Relaxed structures from a DFT study of CH3C(O)NC adsorbed on Ir(111)

They can include metastable forms and reference structures, such as a clean host or a free molecule. Learned potentials proposed many of the starting structures, and made any amorphous part.

A slab (C3H3Ir96NO), relaxed in rev-vdW-DF2 with the first 64 atoms held:
104
Lattice="10.9144 0 0 -5.4572 9.4522 0 0 0 30" pbc="T T F"
Ir 1.364 0.788 6
Ir 4.093 0.788 6
Ir 6.822 0.788 6
Ir 9.55 0.788 6
Ir 0 3.151 6
Ir 2.729 3.151 6
Ir 5.457 3.151 6
Ir 8.186 3.151 6
Ir -1.364 5.514 6
Ir 1.364 5.514 6
Ir 4.093 5.514 6
Ir 6.822 5.514 6
Ir -2.729 7.877 6
Ir 0 7.877 6
Ir 2.729 7.877 6
Ir 5.457 7.877 6
Ir 0 0 8.228
Ir 2.729 0 8.228
Ir 5.457 0 8.228
Ir 8.186 0 8.228
Ir -1.364 2.363 8.228
Ir 1.364 2.363 8.228
Ir 4.093 2.363 8.228
Ir 6.822 2.363 8.228
Ir -2.729 4.726 8.228
Ir 0 4.726 8.228
Ir 2.729 4.726 8.228
Ir 5.457 4.726 8.228
Ir -4.093 7.089 8.228
Ir -1.364 7.089 8.228
Ir 1.364 7.089 8.228
Ir 4.093 7.089 8.228
Ir 0 1.575 10.456
Ir 2.729 1.575 10.456
Ir 5.457 1.575 10.456
Ir 8.186 1.575 10.456
Ir -1.364 3.938 10.456
Ir 1.364 3.938 10.456
Ir 4.093 3.938 10.456
Ir 6.822 3.938 10.456
Ir -2.729 6.301 10.456
Ir 0 6.301 10.456
Ir 2.729 6.301 10.456
Ir 5.457 6.301 10.456
Ir -4.093 8.665 10.456
Ir -1.364 8.665 10.456
Ir 1.364 8.665 10.456
Ir 4.093 8.665 10.456
Ir 1.364 0.788 12.684
Ir 4.093 0.788 12.684
Ir 6.822 0.788 12.684
Ir 9.55 0.788 12.684
Ir 0 3.151 12.684
Ir 2.729 3.151 12.684
Ir 5.457 3.151 12.684
Ir 8.186 3.151 12.684
Ir -1.364 5.514 12.684
Ir 1.364 5.514 12.684
Ir 4.093 5.514 12.684
Ir 6.822 5.514 12.684
Ir -2.729 7.877 12.684
Ir 0 7.877 12.684
Ir 2.729 7.877 12.684
Ir 5.457 7.877 12.684
Ir -1.362 2.364 14.896
Ir 1.366 2.373 14.88
Ir 4.095 2.362 14.884
Ir 6.825 2.369 14.88
Ir -2.725 4.733 14.895
Ir 0.001 4.734 14.898
Ir 2.739 4.711 14.908
Ir 5.454 4.706 14.915
Ir -1.36 7.113 14.943
Ir 1.369 7.086 14.904
Ir 4.096 7.076 14.898
Ir 6.822 7.086 14.9
Ir -5.451 9.45 14.892
Ir -2.707 9.448 14.923
Ir -0.007 9.446 14.915
Ir 2.734 9.449 14.891
Ir 5.563 1.54 17.095
Ir 0.003 1.565 17.077
Ir 2.654 1.554 17.094
Ir 8.21 1.569 17.079
Ir -1.354 3.935 17.08
Ir 6.872 3.948 17.08
Ir 1.334 3.953 17.075
Ir -2.731 6.29 17.081
Ir 0.022 6.287 17.086
Ir 2.755 6.276 17.089
Ir 5.458 6.277 17.086
Ir -4.112 8.647 17.077
Ir 1.411 8.645 17.075
Ir 4.107 8.65 17.076
Ir 4.105 3.922 17.22
Ir -1.351 8.667 17.197
C 4.115 2.184 18.376
O -1.349 8.912 19.258
N 4.109 1.789 19.634
C 4.106 0.508 20.015
C 4.097 0.213 21.484
H -2.255 9.075 21.734
H -0.485 9.052 21.742
H 4.105 1.142 22.062

A slab (C3H3Ir96NO), relaxed in rev-vdW-DF2 with the first 64 atoms held:
104
Lattice="10.9144 0 0 -5.4572 9.4522 0 0 0 30" pbc="T T F"
Ir 1.364 0.788 6
Ir 4.093 0.788 6
Ir 6.822 0.788 6
Ir 9.55 0.788 6
Ir 0 3.151 6
Ir 2.729 3.151 6
Ir 5.457 3.151 6
Ir 8.186 3.151 6
Ir -1.364 5.514 6
Ir 1.364 5.514 6
Ir 4.093 5.514 6
Ir 6.822 5.514 6
Ir -2.729 7.877 6
Ir 0 7.877 6
Ir 2.729 7.877 6
Ir 5.457 7.877 6
Ir 0 0 8.228
Ir 2.729 0 8.228
Ir 5.457 0 8.228
Ir 8.186 0 8.228
Ir -1.364 2.363 8.228
Ir 1.364 2.363 8.228
Ir 4.093 2.363 8.228
Ir 6.822 2.363 8.228
Ir -2.729 4.726 8.228
Ir 0 4.726 8.228
Ir 2.729 4.726 8.228
Ir 5.457 4.726 8.228
Ir -4.093 7.089 8.228
Ir -1.364 7.089 8.228
Ir 1.364 7.089 8.228
Ir 4.093 7.089 8.228
Ir 0 1.575 10.456
Ir 2.729 1.575 10.456
Ir 5.457 1.575 10.456
Ir 8.186 1.575 10.456
Ir -1.364 3.938 10.456
Ir 1.364 3.938 10.456
Ir 4.093 3.938 10.456
Ir 6.822 3.938 10.456
Ir -2.729 6.301 10.456
Ir 0 6.301 10.456
Ir 2.729 6.301 10.456
Ir 5.457 6.301 10.456
Ir -4.093 8.665 10.456
Ir -1.364 8.665 10.456
Ir 1.364 8.665 10.456
Ir 4.093 8.665 10.456
Ir 1.364 0.788 12.684
Ir 4.093 0.788 12.684
Ir 6.822 0.788 12.684
Ir 9.55 0.788 12.684
Ir 0 3.151 12.684
Ir 2.729 3.151 12.684
Ir 5.457 3.151 12.684
Ir 8.186 3.151 12.684
Ir -1.364 5.514 12.684
Ir 1.364 5.514 12.684
Ir 4.093 5.514 12.684
Ir 6.822 5.514 12.684
Ir -2.729 7.877 12.684
Ir 0 7.877 12.684
Ir 2.729 7.877 12.684
Ir 5.457 7.877 12.684
Ir 1.363 2.348 14.892
Ir 4.093 2.343 14.902
Ir -1.36 2.361 14.894
Ir 6.819 2.36 14.89
Ir -2.725 4.729 14.893
Ir 0.004 4.727 14.902
Ir 2.731 4.719 14.894
Ir 5.46 4.724 14.895
Ir -4.08 7.106 14.933
Ir -1.37 7.093 14.892
Ir 1.366 7.085 14.893
Ir 4.101 7.088 14.891
Ir -5.438 9.447 14.925
Ir -2.74 9.442 14.923
Ir -0.009 9.447 14.897
Ir 2.73 9.45 14.899
Ir -0.032 1.608 17.078
Ir 2.745 1.637 17.148
Ir 5.513 1.59 17.073
Ir 8.198 1.571 17.079
Ir -1.356 3.931 17.081
Ir 1.382 3.932 17.08
Ir 4.101 3.933 17.081
Ir 6.833 3.933 17.077
Ir -2.702 6.243 17.079
Ir 0.015 6.293 17.085
Ir 2.739 6.289 17.077
Ir 5.453 6.272 17.066
Ir 1.382 8.651 17.082
Ir 4.076 8.652 17.067
Ir -1.276 8.623 17.152
Ir -4.143 8.627 17.273
C 2.907 0.075 18.402
O -4.616 8.363 19.286
N 2.792 0.016 19.726
C -3.756 8.852 20.138
C -4.074 8.673 21.584
H -4.127 7.6 21.82
H -5.061 9.105 21.802
H -3.31 9.152 22.204

A slab (C3H3Ir96NO), relaxed in rev-vdW-DF2 with the first 64 atoms held:
104
Lattice="10.9144 0 0 -5.4572 9.4522 0 0 0 30" pbc="T T F"
Ir 1.364 0.788 6
Ir 4.093 0.788 6
Ir 6.822 0.788 6
Ir 9.55 0.788 6
Ir 0 3.151 6
Ir 2.729 3.151 6
Ir 5.457 3.151 6
Ir 8.186 3.151 6
Ir -1.364 5.514 6
Ir 1.364 5.514 6
Ir 4.093 5.514 6
Ir 6.822 5.514 6
Ir -2.729 7.877 6
Ir 0 7.877 6
Ir 2.729 7.877 6
Ir 5.457 7.877 6
Ir 0 0 8.228
Ir 2.729 0 8.228
Ir 5.457 0 8.228
Ir 8.186 0 8.228
Ir -1.364 2.363 8.228
Ir 1.364 2.363 8.228
Ir 4.093 2.363 8.228
Ir 6.822 2.363 8.228
Ir -2.729 4.726 8.228
Ir 0 4.726 8.228
Ir 2.729 4.726 8.228
Ir 5.457 4.726 8.228
Ir -4.093 7.089 8.228
Ir -1.364 7.089 8.228
Ir 1.364 7.089 8.228
Ir 4.093 7.089 8.228
Ir 0 1.575 10.456
Ir 2.729 1.575 10.456
Ir 5.457 1.575 10.456
Ir 8.186 1.575 10.456
Ir -1.364 3.938 10.456
Ir 1.364 3.938 10.456
Ir 4.093 3.938 10.456
Ir 6.822 3.938 10.456
Ir -2.729 6.301 10.456
Ir 0 6.301 10.456
Ir 2.729 6.301 10.456
Ir 5.457 6.301 10.456
Ir -4.093 8.665 10.456
Ir -1.364 8.665 10.456
Ir 1.364 8.665 10.456
Ir 4.093 8.665 10.456
Ir 1.364 0.788 12.684
Ir 4.093 0.788 12.684
Ir 6.822 0.788 12.684
Ir 9.55 0.788 12.684
Ir 0 3.151 12.684
Ir 2.729 3.151 12.684
Ir 5.457 3.151 12.684
Ir 8.186 3.151 12.684
Ir -1.364 5.514 12.684
Ir 1.364 5.514 12.684
Ir 4.093 5.514 12.684
Ir 6.822 5.514 12.684
Ir -2.729 7.877 12.684
Ir 0 7.877 12.684
Ir 2.729 7.877 12.684
Ir 5.457 7.877 12.684
Ir 8.182 0.002 14.897
Ir 10.911 0 14.899
Ir -1.362 2.362 14.881
Ir 1.361 2.365 14.899
Ir 4.094 2.362 14.89
Ir 6.83 2.368 14.895
Ir -2.717 4.746 14.942
Ir -0.004 4.728 14.905
Ir 2.725 4.728 14.899
Ir 5.468 4.729 14.897
Ir -4.093 7.089 14.898
Ir -1.375 7.07 14.942
Ir 1.367 7.088 14.881
Ir 4.091 7.092 14.899
Ir -2.726 9.441 14.897
Ir 0 9.442 14.895
Ir -0.002 1.577 17.074
Ir 2.741 1.567 17.076
Ir 5.472 1.567 17.081
Ir 8.198 1.583 17.075
Ir 1.422 3.905 17.087
Ir 4.106 3.932 17.076
Ir 6.786 3.91 17.078
Ir 2.727 6.302 17.074
Ir 5.44 6.298 17.065
Ir -4.099 8.681 17.064
Ir -1.357 8.71 17.078
Ir 1.363 8.65 17.075
Ir 4.089 8.667 17.079
Ir -1.337 3.894 17.171
Ir 0.052 6.3 17.171
Ir -2.767 6.324 17.314
C -1.195 5.416 18.477
O -3.269 6.618 19.304
N -1.338 5.501 19.793
C -2.428 6.134 20.179
C -2.767 6.339 21.617
H 7.162 5.902 21.831
H -2.834 7.416 21.83
H -2.007 5.88 22.256

A slab (C3H3Ir96NO), relaxed in rev-vdW-DF2 with the first 64 atoms held:
104
Lattice="10.9144 0 0 -5.4572 9.4522 0 0 0 30" pbc="T T F"
Ir 1.364 0.788 6
Ir 4.093 0.788 6
Ir 6.822 0.788 6
Ir 9.55 0.788 6
Ir 0 3.151 6
Ir 2.729 3.151 6
Ir 5.457 3.151 6
Ir 8.186 3.151 6
Ir -1.364 5.514 6
Ir 1.364 5.514 6
Ir 4.093 5.514 6
Ir 6.822 5.514 6
Ir -2.729 7.877 6
Ir 0 7.877 6
Ir 2.729 7.877 6
Ir 5.457 7.877 6
Ir 0 0 8.228
Ir 2.729 0 8.228
Ir 5.457 0 8.228
Ir 8.186 0 8.228
Ir -1.364 2.363 8.228
Ir 1.364 2.363 8.228
Ir 4.093 2.363 8.228
Ir 6.822 2.363 8.228
Ir -2.729 4.726 8.228
Ir 0 4.726 8.228
Ir 2.729 4.726 8.228
Ir 5.457 4.726 8.228
Ir -4.093 7.089 8.228
Ir -1.364 7.089 8.228
Ir 1.364 7.089 8.228
Ir 4.093 7.089 8.228
Ir 0 1.575 10.456
Ir 2.729 1.575 10.456
Ir 5.457 1.575 10.456
Ir 8.186 1.575 10.456
Ir -1.364 3.938 10.456
Ir 1.364 3.938 10.456
Ir 4.093 3.938 10.456
Ir 6.822 3.938 10.456
Ir -2.729 6.301 10.456
Ir 0 6.301 10.456
Ir 2.729 6.301 10.456
Ir 5.457 6.301 10.456
Ir -4.093 8.665 10.456
Ir -1.364 8.665 10.456
Ir 1.364 8.665 10.456
Ir 4.093 8.665 10.456
Ir 1.364 0.788 12.684
Ir 4.093 0.788 12.684
Ir 6.822 0.788 12.684
Ir 9.55 0.788 12.684
Ir 0 3.151 12.684
Ir 2.729 3.151 12.684
Ir 5.457 3.151 12.684
Ir 8.186 3.151 12.684
Ir -1.364 5.514 12.684
Ir 1.364 5.514 12.684
Ir 4.093 5.514 12.684
Ir 6.822 5.514 12.684
Ir -2.729 7.877 12.684
Ir 0 7.877 12.684
Ir 2.729 7.877 12.684
Ir 5.457 7.877 12.684
Ir 2.716 0.003 14.866
Ir 1.362 2.359 14.896
Ir 4.098 2.358 14.898
Ir 6.829 2.36 14.901
Ir 9.547 2.361 14.901
Ir -0.002 4.713 14.871
Ir 2.732 4.722 14.898
Ir 5.468 4.728 14.895
Ir -2.716 4.751 14.943
Ir -4.061 7.081 14.941
Ir -1.356 7.089 14.905
Ir 1.37 7.091 14.905
Ir 4.099 7.091 14.903
Ir 0.007 9.441 14.905
Ir 2.724 9.444 14.898
Ir 5.457 9.444 14.902
Ir 0.009 1.566 17.082
Ir 2.738 1.569 17.074
Ir 5.473 1.615 17.087
Ir 8.189 1.553 17.081
Ir -1.334 3.911 17.074
Ir 1.373 3.926 17.076
Ir 4.111 3.931 17.078
Ir 6.835 3.926 17.081
Ir 0.086 6.237 17.109
Ir 2.791 6.273 17.087
Ir 5.468 6.294 17.085
Ir -4.088 8.685 17.071
Ir -1.375 8.739 17.113
Ir 4.086 8.658 17.084
Ir -2.705 6.301 17.199
Ir 1.361 8.646 17.239
C -0.169 7.772 18.428
O -2.512 6.4 19.266
N -0.506 7.559 19.682
C -1.612 6.91 20.045
C -1.873 6.715 21.508
H -1.839 5.64 21.742
H -2.883 7.071 21.756
H -1.124 7.246 22.104
